Relaxed surfaces of ScZrPd (P4/nmm)

Miller indices refer to the conventional cell with roughly a = 3.3 Å, c = 10.9 Å. A slab's termination, or an adsorbate's site, needn't be the most stable one. Unless it was free, the lattice is the bulk crystal's, which may come from another functional.

A (001) slab (2 Pd, 2 Sc and 2 Zr atoms, net moment 0.3 μB), relaxed in r2SCAN:
6
Lattice="3.3469 0 0 0 3.3469 0 0 0 23.5457" pbc="T T F"
Sc 2.51 2.51 7.515
Pd 0.837 0.837 8.904
Zr 2.51 2.51 10.738
Zr 0.837 0.837 12.808
Pd 2.51 2.51 14.642
Sc 0.837 0.837 16.03
